Relaxed structures from a DFT study of these cases:
- an N vacancy with added S near the interface of Si3N4 on Si(001)
- an N vacancy near the interface of Si3N4 on Si(001)

They can include metastable forms and reference structures, such as a clean host or a free molecule. Learned potentials proposed many of the starting structures, and made any amorphous part.

A periodic cell (H18N71SSi163, charge +1), relaxed in r2SCAN:
253
Lattice="11.5491 0 0 0 11.5491 0 0.5542 0.4135 28.1478" pbc="T T T"
N 6.838 3.552 0.021
N 11.378 5.067 0.103
Si 6.556 8.978 0.062
N 6.543 10.664 0.13
H 0.07 6.034 0.283
N 4.02 3.967 0.462
N 4.145 0.262 0.579
Si 9.7 0.47 0.822
Si 9.905 4.575 0.989
Si 9.712 8.477 0.977
Si 2.465 3.491 1.151
Si 5.623 3.815 1.212
Si 2.539 11.543 1.244
Si 2.815 7.732 1.322
Si 5.632 11.436 1.419
Si 5.209 7.84 1.55
Si 9.964 2.378 2.225
Si 2.12 5.675 2.347
Si 9.759 6.398 2.389
Si 5.882 5.813 2.512
Si 9.626 10.204 2.497
Si 5.99 1.93 2.575
Si 2.164 9.64 2.57
Si 2.267 1.822 2.703
Si 5.713 9.684 2.93
Si 8.036 2.151 3.723
Si 0.182 6.046 3.702
Si 0.204 2.136 3.786
Si 7.87 6.036 3.78
Si 0.103 9.863 3.766
Si 3.966 5.761 3.889
Si 7.822 9.827 3.958
Si 4.148 1.919 4.053
Si 3.838 9.715 4.221
Si 0.2 4.091 5.102
Si 7.939 4.058 5.117
Si 0.175 7.904 5.148
Si 0.181 0.202 5.182
Si 7.903 0.25 5.22
Si 4.059 3.91 5.298
Si 3.958 7.679 5.324
Si 7.856 7.863 5.251
Si 4.016 0.103 5.486
Si 9.851 4.018 6.5
Si 9.829 0.141 6.581
Si 2.078 3.998 6.558
Si 6.032 3.998 6.556
Si 2.032 7.809 6.619
Si 5.94 7.801 6.611
Si 9.819 7.816 6.558
Si 2.026 0.168 6.68
Si 6.025 0.154 6.675
Si 9.851 2.105 7.892
Si 9.84 5.886 7.929
Si 9.831 9.734 7.938
Si 2.065 2.114 7.976
Si 6.001 2.109 7.971
Si 2.077 5.886 7.961
Si 5.989 5.883 7.966
Si 2.088 9.733 7.969
Si 5.992 9.725 7.97
Si 4.035 2.099 9.284
Si 7.954 2.091 9.28
Si 11.718 2.093 9.337
Si 0.187 5.865 9.337
Si 4.03 5.892 9.293
Si 7.922 5.852 9.305
Si 0.189 9.697 9.342
Si 4.041 9.728 9.299
Si 7.914 9.697 9.323
Si 4.051 11.683 10.59
Si 7.939 11.696 10.583
Si 11.753 11.671 10.621
Si 4.027 3.994 10.686
Si 7.919 3.956 10.72
Si 11.749 3.986 10.742
Si 7.939 7.747 10.675
Si 0.212 7.76 10.725
Si 4.053 7.793 10.683
Si 6 11.706 11.897
Si 5.945 3.917 12.045
Si 6.007 7.714 12.013
Si 9.838 11.637 11.961
Si 2.14 11.681 11.956
Si 2.141 3.979 12.106
Si 9.842 3.994 12.101
Si 9.834 7.742 12.081
Si 2.15 7.763 12.098
Si 6.156 9.752 13.148
Si 9.832 1.993 13.312
Si 9.865 9.721 13.329
Si 2.151 9.78 13.32
Si 2.149 1.999 13.39
Si 5.835 1.971 13.398
Si 5.997 5.79 13.457
Si 2.19 5.853 13.562
Si 9.847 5.878 13.555
Si 4.244 9.77 14.388
Si 7.853 1.957 14.544
Si 11.755 1.965 14.675
Si 7.951 9.69 14.668
Si 11.764 9.773 14.699
Si 3.926 1.882 14.944
Si 7.874 5.788 14.896
Si 11.802 5.926 14.939
Si 4.159 5.732 14.951
Si 4.435 7.94 15.756
Si 7.854 11.668 15.936
Si 7.866 3.694 16.074
Si 11.67 3.823 16.075
Si 7.92 7.81 16.126
Si 4.108 11.298 16.137
Si 11.556 11.661 16.114
Si 0.408 7.982 16.199
Si 4.058 3.762 16.483
Si 2.691 8.594 17.024
N 2.903 10.389 17.131
H 9.694 9.759 17.171
Si 9.78 3.157 17.317
Si 9.858 8.27 17.332
Si 9.623 0.67 17.351
Si 6.066 8.431 17.438
Si 6.066 11.596 17.419
Si 6.167 3.172 17.65
Si 1.873 3.723 17.6
Si 1.578 11.268 17.794
N 6.16 10.023 18.19
N 2.965 7.589 18.436
N 6.252 1.501 18.465
S 2.061 1.694 18.664
H 6.423 6.497 18.702
N 5.804 7.305 18.733
H 11.783 7.484 18.73
N 9.763 4.05 18.879
N 6.612 4.321 18.939
H 6.857 9.976 18.948
N 1.287 4.686 18.956
N 3.994 5.185 19.428
Si 4.28 6.906 19.383
Si 1.53 7.605 19.388
Si 9.792 11.159 19.494
Si 8.185 4.091 19.686
Si 9.703 8.709 19.665
N 10.996 9.89 19.675
Si 11.279 4.355 19.758
Si 1.056 10.358 19.944
N 8.584 10.072 20.124
Si 6.378 1.703 20.228
Si 5.319 4.335 20.182
N 10.47 0.914 20.349
Si 2.435 5.094 20.257
Si 0.56 1.401 20.39
H 9.835 1.708 20.427
N 1.904 9.007 20.361
N 7.795 2.639 20.629
N 5.069 2.741 20.698
N 11.946 3.03 20.674
N 1.762 6.595 20.712
H 3.921 10.405 20.93
N 9.158 7.781 21.02
N 8.35 5.077 21.096
N 1.351 11.611 21.145
N 4.2 7.282 21.165
H 5.992 8.637 21.19
N 10.926 5.196 21.264
N 5.955 0.602 21.525
Si 2.643 7.933 21.473
H 6.496 5.81 21.594
Si 8.239 9.233 21.644
N 5.734 5.145 21.655
Si 9.528 6.203 21.703
N 3.007 4.522 21.797
N 6.523 9.247 21.811
N 3.925 10.503 21.946
Si 8.243 3.63 22.017
Si 11.194 3.634 22.079
Si 4.86 1.851 22.173
Si 4.264 5.806 22.208
Si 5.647 10.632 22.342
N 3.138 1.678 22.374
N 9.753 2.876 22.405
Si 2.615 11.574 22.384
H 11.519 8.906 22.548
Si 2.474 3.221 22.825
H 11.035 11.549 22.837
N 11.263 8.044 23.017
N 2.368 8.221 23.062
N 0.79 3.13 23.21
N 8.921 9.581 23.239
N 9.27 6.451 23.438
N 7.939 3.851 23.73
N 5.415 2.082 23.825
Si 9.787 8.128 23.841
N 10.873 11.542 23.842
N 8.203 0.997 23.865
Si 9.077 2.472 23.924
N 4.197 6.032 23.915
Si 1.083 7.512 23.878
N 2.11 10.924 23.93
N 6.026 10.883 24.037
N 1.344 5.871 24.067
Si 9.199 11.124 24.192
H 4.419 7.968 24.25
N 3.064 3.612 24.361
Si 2.654 9.309 24.351
Si 6.569 0.939 24.468
H 0.582 5.38 24.533
Si 8.361 5.366 24.501
Si 2.802 5.285 24.749
N 4.285 8.87 24.699
Si 11.969 2.814 24.84
Si 0.761 11.596 24.836
N 7.021 6.352 24.895
Si 5.47 5.701 25.024
N 10.264 2.567 25.073
Si 4.434 2.854 25.071
N 1.377 8.483 25.302
Si 5.541 9.812 25.312
N 1.257 1.552 25.554
N 10.079 8.441 25.556
N 5.209 4.197 25.786
N 11.93 4.16 25.892
N 8.779 10.876 25.862
N 9.091 4.923 26.024
N 6.562 1.066 26.209
N 11.85 10.753 26.188
N 3.899 1.783 26.315
Si 10.296 3.775 26.259
N 6.967 8.878 26.294
Si 11.647 9.069 26.273
Si 8.801 9.264 26.364
N 2.79 5.397 26.49
Si 6.75 7.118 26.461
N 4.726 10.628 26.535
N 5.17 6.571 26.578
Si 7.985 0.425 27.048
Si 5.015 0.687 27.007
Si 2.282 1.763 26.956
H 4.039 10.083 27.038
Si 4.42 5.112 27.077
Si 1.397 4.628 27.165
H 10.267 3.282 27.633
Si 8.56 5.112 27.695
N 7.771 6.613 27.702
N 9.034 1.351 27.913
N 2.034 3.23 27.941
Si 11.988 11.094 27.864
H 2.991 8.322 28.038
N 11.606 9.25 28.042
N 2.023 11.92 28.003
H 7.739 3 28.116
H 8.368 7.339 28.088
N 8.838 9.03 28.07

A periodic cell (H18N71SSi163, charge +1), relaxed in r2SCAN:
253
Lattice="11.5491 0 0 0 11.5491 0 0.5542 0.4135 28.1478" pbc="T T T"
N 6.854 3.528 0.026
N 11.393 5.025 0.093
Si 6.56 8.949 0.055
N 6.552 10.637 0.124
H 0.102 5.988 0.275
N 4.032 3.926 0.471
N 4.154 0.219 0.578
Si 9.71 0.453 0.804
Si 9.917 4.555 0.984
Si 9.712 8.461 0.983
Si 2.474 3.455 1.152
Si 5.637 3.794 1.216
Si 2.547 11.514 1.244
Si 2.809 7.721 1.322
Si 5.644 11.413 1.417
Si 5.204 7.829 1.547
Si 9.964 2.366 2.216
Si 2.12 5.661 2.34
Si 9.763 6.387 2.379
Si 5.881 5.805 2.507
Si 9.625 10.203 2.487
Si 5.991 1.914 2.577
Si 2.16 9.63 2.575
Si 2.264 1.799 2.707
Si 5.713 9.674 2.93
Si 8.035 2.16 3.72
Si 0.182 6.054 3.697
Si 0.198 2.146 3.784
Si 7.867 6.047 3.77
Si 0.096 9.881 3.763
Si 3.962 5.769 3.883
Si 7.82 9.845 3.953
Si 4.144 1.928 4.051
Si 3.836 9.73 4.218
Si 0.183 4.106 5.101
Si 7.927 4.075 5.109
Si 0.166 7.925 5.136
Si 0.164 0.222 5.185
Si 7.891 0.27 5.218
Si 7.85 7.884 5.237
Si 4.045 3.924 5.294
Si 3.948 7.696 5.314
Si 4.002 0.12 5.486
Si 6.019 4.028 6.55
Si 9.829 4.055 6.502
Si 9.809 7.858 6.544
Si 9.81 0.179 6.587
Si 2.062 4.029 6.554
Si 2.019 7.846 6.606
Si 5.929 7.838 6.593
Si 2.011 0.202 6.678
Si 6.01 0.187 6.672
Si 9.814 2.148 7.901
Si 2.056 5.929 7.948
Si 5.97 5.928 7.946
Si 9.817 5.943 7.917
Si 9.808 9.772 7.934
Si 5.977 2.145 7.968
Si 2.039 2.152 7.976
Si 2.067 9.769 7.963
Si 5.972 9.76 7.96
Si 7.912 2.146 9.297
Si 11.686 2.149 9.335
Si 4.009 2.153 9.281
Si 7.895 5.938 9.288
Si 11.711 5.929 9.32
Si 4.012 5.955 9.271
Si 11.716 9.749 9.336
Si 4.021 9.779 9.289
Si 7.888 9.75 9.317
Si 4.021 0.186 10.583
Si 7.897 0.189 10.593
Si 11.716 0.177 10.614
Si 4.005 4.068 10.663
Si 7.886 4.057 10.693
Si 11.715 4.059 10.725
Si 4.023 7.85 10.674
Si 7.886 7.821 10.689
Si 11.726 7.818 10.719
Si 2.106 0.204 11.942
Si 5.955 0.223 11.911
Si 5.924 4.075 12.021
Si 5.948 7.826 12.045
Si 9.804 11.677 11.961
Si 2.114 4.083 12.072
Si 9.798 4.066 12.073
Si 2.119 7.835 12.084
Si 9.792 7.794 12.07
Si 6.021 9.849 13.234
Si 2.152 2.108 13.331
Si 5.89 2.125 13.309
Si 9.813 2.062 13.268
Si 9.8 9.755 13.337
Si 2.08 9.85 13.305
Si 5.915 5.924 13.503
Si 9.781 5.931 13.543
Si 2.143 5.941 13.561
Si 7.861 2.015 14.532
Si 4.086 9.968 14.496
Si 11.749 2.037 14.591
Si 7.879 9.737 14.677
Si 11.712 9.77 14.694
Si 4.018 2.2 14.781
Si 7.814 5.851 14.903
Si 11.736 5.963 14.908
Si 4.064 5.967 15.026
Si 7.886 11.719 15.935
Si 11.657 3.863 16.035
Si 4.136 8.212 15.957
Si 11.641 11.722 16.001
Si 4.105 11.762 16.018
Si 7.865 3.745 16.068
Si 7.771 7.863 16.145
Si 11.825 7.96 16.223
Si 4.065 3.927 16.477
H 9.623 9.784 17.142
Si 2.092 11.529 17.189
Si 9.717 0.694 17.315
Si 9.791 3.172 17.289
Si 9.74 8.292 17.306
Si 2.35 8.564 17.379
Si 6.057 11.688 17.388
Si 5.907 8.518 17.467
Si 6.176 3.229 17.645
Si 1.868 3.751 17.552
N 2.112 10.139 18.236
N 6.073 10.123 18.184
N 6.264 1.553 18.449
S 2.048 1.699 18.576
N 2.751 7.356 18.553
N 5.642 7.359 18.737
H 6.384 6.67 18.828
N 9.789 4.01 18.876
H 11.569 7.195 18.944
H 6.792 10.08 18.917
N 6.638 4.331 18.955
N 1.298 4.622 18.967
Si 4.176 6.808 19.419
Si 9.893 11.142 19.439
N 4.001 5.075 19.454
N 11.116 9.901 19.459
Si 1.349 7.301 19.576
Si 9.81 8.698 19.613
Si 8.213 4.068 19.684
Si 11.301 4.264 19.765
Si 1.235 10.121 19.785
N 8.716 10.049 20.106
Si 6.408 1.676 20.222
Si 5.358 4.283 20.203
Si 0.63 1.299 20.327
Si 2.463 4.903 20.309
N 10.545 0.825 20.398
N 1.655 8.721 20.545
H 9.914 1.607 20.573
N 7.819 2.615 20.622
N 5.098 2.688 20.709
N 0.461 2.934 20.674
N 1.742 6.335 20.878
H 3.999 10.264 20.881
N 1.529 11.473 20.896
N 9.287 7.754 20.986
N 8.381 5.05 21.094
H 6.117 8.646 21.051
N 4.161 7.159 21.192
N 10.94 5.088 21.272
N 5.986 0.543 21.503
H 6.511 5.781 21.608
Si 2.592 7.733 21.555
Si 8.339 9.201 21.607
N 5.778 5.086 21.674
Si 9.579 6.157 21.694
N 6.616 9.201 21.745
N 3.089 4.354 21.831
N 3.986 10.379 21.896
Si 8.275 3.596 22.011
Si 11.23 3.536 22.078
Si 4.878 1.776 22.163
Si 4.287 5.692 22.232
Si 5.703 10.556 22.304
Si 2.66 11.44 22.291
N 3.156 1.554 22.368
N 9.773 2.806 22.396
H 11.595 8.778 22.522
H 11.038 11.495 22.816
Si 2.502 3.09 22.858
N 11.307 7.967 23.057
N 2.413 8.082 23.138
N 0.812 3.031 23.22
N 8.968 9.536 23.227
N 9.283 6.414 23.424
N 7.97 3.806 23.722
N 5.432 2.018 23.817
Si 9.818 8.081 23.843
N 10.897 11.504 23.824
N 8.22 0.939 23.852
Si 9.091 2.415 23.916
N 4.215 5.936 23.928
Si 1.103 7.421 23.945
N 2.109 10.822 23.853
N 6.054 10.81 24.008
N 1.352 5.776 24.095
Si 9.226 11.075 24.184
H 4.446 7.91 24.253
Si 6.586 0.871 24.449
N 3.077 3.516 24.389
Si 2.674 9.226 24.363
Si 8.382 5.325 24.492
H 0.596 5.273 24.556
N 4.311 8.806 24.711
Si 2.82 5.193 24.758
Si 0.797 11.527 24.801
Si 11.975 2.733 24.851
N 7.035 6.301 24.892
Si 5.493 5.632 25.032
N 10.269 2.504 25.078
Si 4.465 2.785 25.08
N 1.401 8.413 25.349
Si 5.565 9.758 25.302
N 1.288 1.477 25.541
N 10.093 8.391 25.563
N 5.236 4.129 25.798
N 11.941 4.077 25.906
N 8.803 10.831 25.855
N 9.111 4.883 26.015
N 6.575 1.005 26.189
N 11.884 10.7 26.167
N 3.921 1.72 26.32
Si 10.299 3.718 26.259
N 6.981 8.835 26.287
Si 11.66 9.022 26.284
Si 8.816 9.221 26.363
N 2.808 5.33 26.494
Si 6.763 7.073 26.455
N 4.745 10.573 26.525
N 5.189 6.509 26.58
Si 5.036 0.626 27.007
Si 2.303 1.709 26.95
H 4.052 10.025 27.017
Si 8.001 11.935 27.035
Si 4.437 5.053 27.081
Si 1.41 4.568 27.167
H 10.253 3.249 27.639
Si 8.58 5.081 27.688
N 7.79 6.581 27.695
Si 11.997 11.065 27.845
N 9.039 1.323 27.897
N 2.051 3.174 27.943
H 2.985 8.322 28.039
N 11.604 9.233 28.047
N 2.036 11.875 28.002
H 7.747 2.974 28.118
H 8.382 7.31 28.082
N 8.841 9 28.072

A periodic cell (H18N71SSi163, charge -1), relaxed in r2SCAN:
253
Lattice="11.5491 0 0 0 11.5491 0 0.5542 0.4135 28.1478" pbc="T T T"
N 6.844 3.523 0.023
Si 6.559 8.943 0.038
N 11.388 5.017 0.072
N 6.562 10.631 0.13
H 0.072 5.992 0.218
N 4.022 3.929 0.456
N 4.156 0.229 0.574
Si 9.71 0.451 0.793
Si 9.917 4.548 0.971
Si 9.711 8.457 0.974
Si 2.463 3.458 1.131
Si 5.624 3.795 1.206
Si 2.548 11.522 1.234
Si 2.816 7.727 1.324
Si 5.646 11.413 1.408
Si 5.21 7.835 1.545
Si 9.967 2.364 2.212
Si 2.122 5.667 2.336
Si 9.769 6.381 2.372
Si 5.881 5.807 2.502
Si 9.628 10.201 2.481
Si 5.991 1.918 2.571
Si 2.168 9.64 2.574
Si 2.267 1.809 2.698
Si 5.717 9.68 2.928
Si 8.036 2.167 3.717
Si 0.187 6.062 3.695
Si 0.205 2.153 3.781
Si 7.873 6.05 3.766
Si 0.102 9.888 3.761
Si 3.965 5.777 3.883
Si 4.147 1.938 4.049
Si 7.826 9.851 3.952
Si 3.843 9.74 4.22
Si 0.196 4.114 5.102
Si 7.937 4.083 5.112
Si 0.177 7.932 5.137
Si 0.176 0.231 5.185
Si 7.901 0.277 5.219
Si 7.86 7.889 5.237
Si 4.056 3.934 5.298
Si 3.958 7.706 5.318
Si 4.012 0.13 5.488
Si 9.843 4.066 6.504
Si 9.821 7.869 6.547
Si 9.823 0.193 6.587
Si 2.074 4.041 6.561
Si 6.031 4.041 6.558
Si 5.942 7.848 6.599
Si 2.032 7.856 6.613
Si 2.022 0.213 6.684
Si 6.022 0.199 6.678
Si 9.833 2.161 7.906
Si 9.838 5.953 7.922
Si 9.828 9.787 7.936
Si 2.055 2.163 7.983
Si 5.994 2.157 7.977
Si 2.074 5.941 7.961
Si 5.989 5.943 7.959
Si 2.083 9.781 7.971
Si 5.991 9.771 7.969
Si 4.027 2.167 9.292
Si 7.935 2.162 9.305
Si 11.704 2.164 9.346
Si 11.729 5.944 9.335
Si 4.032 5.971 9.289
Si 7.921 5.955 9.299
Si 0.184 9.766 9.346
Si 4.038 9.794 9.3
Si 7.914 9.768 9.324
Si 4.04 0.202 10.596
Si 7.922 0.206 10.604
Si 11.737 0.195 10.629
Si 4.028 4.08 10.681
Si 7.912 4.073 10.705
Si 11.738 4.073 10.741
Si 7.933 7.841 10.7
Si 11.75 7.837 10.735
Si 4.047 7.87 10.693
Si 5.978 0.243 11.918
Si 2.127 0.227 11.96
Si 5.953 4.084 12.037
Si 5.994 7.851 12.041
Si 9.827 11.697 11.98
Si 2.138 4.098 12.092
Si 9.821 4.083 12.092
Si 9.831 7.822 12.11
Si 2.138 7.861 12.106
Si 6.073 9.868 13.235
Si 5.916 2.133 13.334
Si 9.833 2.081 13.291
Si 2.105 9.877 13.331
Si 2.176 2.127 13.359
Si 9.844 9.792 13.381
Si 5.955 5.955 13.492
Si 9.828 5.943 13.575
Si 2.173 5.964 13.577
Si 4.135 9.998 14.481
Si 7.887 2.001 14.565
Si 11.764 2.053 14.617
Si 7.914 9.786 14.709
Si 4.047 2.219 14.808
Si 11.754 9.846 14.756
Si 7.842 5.862 14.908
Si 4.115 6.01 15.012
Si 11.785 5.965 14.957
Si 4.149 8.254 15.952
Si 7.977 11.744 16.026
Si 4.114 11.758 16.015
Si 11.683 0.252 16.102
Si 7.887 3.749 16.072
Si 11.724 3.848 16.092
Si 7.79 7.882 16.134
Si 11.852 7.996 16.236
Si 4.088 4.003 16.459
H 9.621 9.774 17.168
Si 9.809 3.176 17.298
Si 9.752 8.282 17.31
Si 2.145 11.671 17.284
Si 2.37 8.651 17.39
Si 6.077 11.704 17.375
Si 9.819 0.719 17.49
Si 5.923 8.54 17.462
Si 6.177 3.252 17.641
Si 1.981 3.7 17.593
N 6.095 10.138 18.18
N 2.105 10.206 18.236
N 6.271 1.574 18.442
S 2.654 1.839 18.513
N 2.765 7.395 18.528
N 5.647 7.37 18.721
N 9.751 4.069 18.841
H 6.383 6.674 18.811
H 11.59 7.197 18.896
H 6.836 10.086 18.896
N 6.631 4.346 18.965
N 1.304 4.577 18.986
Si 4.174 6.835 19.402
N 3.994 5.103 19.456
Si 1.349 7.368 19.549
N 11.052 9.822 19.519
Si 9.766 8.642 19.622
Si 9.858 11.109 19.617
Si 8.208 4.072 19.689
Si 11.286 4.184 19.724
Si 1.168 10.232 19.771
N 8.619 9.934 20.084
Si 11.854 1.05 20.177
Si 6.401 1.683 20.212
Si 5.345 4.294 20.201
Si 2.437 4.949 20.293
N 11.796 2.746 20.532
N 1.667 8.787 20.495
N 7.803 2.62 20.628
N 5.102 2.7 20.723
N 10.313 0.519 20.935
N 1.733 6.392 20.852
H 3.957 10.257 20.901
N 9.268 7.691 21.011
N 1.483 11.477 20.971
N 8.379 5.033 21.118
H 6.055 8.609 21.108
H 9.696 1.271 21.229
N 4.153 7.189 21.18
N 10.961 5.009 21.25
N 5.982 0.537 21.497
Si 2.583 7.801 21.516
H 6.495 5.793 21.608
Si 8.296 9.138 21.606
N 5.758 5.102 21.676
Si 9.613 6.102 21.695
N 3.053 4.376 21.815
N 6.571 9.16 21.794
N 3.966 10.387 21.915
Si 11.203 3.41 21.984
Si 8.249 3.583 22.022
Si 4.874 1.768 22.157
Si 4.261 5.719 22.207
Si 5.679 10.551 22.299
Si 2.617 11.454 22.283
N 3.171 1.555 22.383
N 9.731 2.801 22.439
H 11.566 8.765 22.465
Si 2.491 3.081 22.817
H 10.983 11.533 22.811
N 11.301 7.975 23.044
N 2.411 8.11 23.117
N 0.797 2.989 23.16
N 8.937 9.502 23.237
N 9.312 6.377 23.439
N 7.932 3.796 23.745
N 5.433 2.016 23.818
Si 9.813 8.062 23.829
N 10.885 11.483 23.834
N 8.208 0.926 23.871
Si 9.062 2.412 23.941
N 4.205 5.943 23.915
Si 1.104 7.434 23.912
N 2.121 10.838 23.891
N 6.037 10.81 24.013
N 1.356 5.789 24.058
Si 9.221 11.055 24.172
H 4.432 7.912 24.258
Si 6.574 0.866 24.448
N 3.055 3.515 24.364
H 0.573 5.267 24.433
Si 2.666 9.242 24.353
Si 8.383 5.311 24.489
Si 2.808 5.192 24.728
N 4.295 8.8 24.732
Si 11.966 2.727 24.803
Si 0.783 11.519 24.794
N 7.037 6.294 24.89
Si 5.486 5.629 25.01
N 10.261 2.496 25.084
Si 4.446 2.783 25.053
N 1.397 8.405 25.338
Si 5.551 9.759 25.297
N 1.264 1.48 25.538
N 10.094 8.378 25.561
N 5.219 4.126 25.779
N 11.945 4.079 25.863
N 8.799 10.821 25.858
N 9.109 4.871 26.025
N 6.57 1.002 26.195
Si 10.315 3.718 26.247
N 11.88 10.693 26.17
N 3.909 1.721 26.309
N 6.978 8.827 26.295
Si 11.659 9.013 26.27
Si 6.759 7.063 26.447
Si 8.818 9.21 26.354
N 2.801 5.33 26.473
N 4.754 10.57 26.541
N 5.185 6.504 26.57
Si 2.288 1.709 26.929
Si 5.028 0.633 26.997
H 4.029 10.036 27
Si 8 11.927 27.027
Si 1.403 4.566 27.132
Si 4.426 5.051 27.057
H 10.304 3.267 27.639
Si 8.573 5.072 27.684
N 7.779 6.571 27.697
Si 11.997 11.056 27.838
N 9.034 1.324 27.895
N 2.039 3.177 27.928
H 2.99 8.328 28.041
N 11.607 9.222 28.046
N 2.033 11.878 27.998
H 7.734 2.968 28.112
H 8.378 7.303 28.072
N 8.841 8.988 28.068
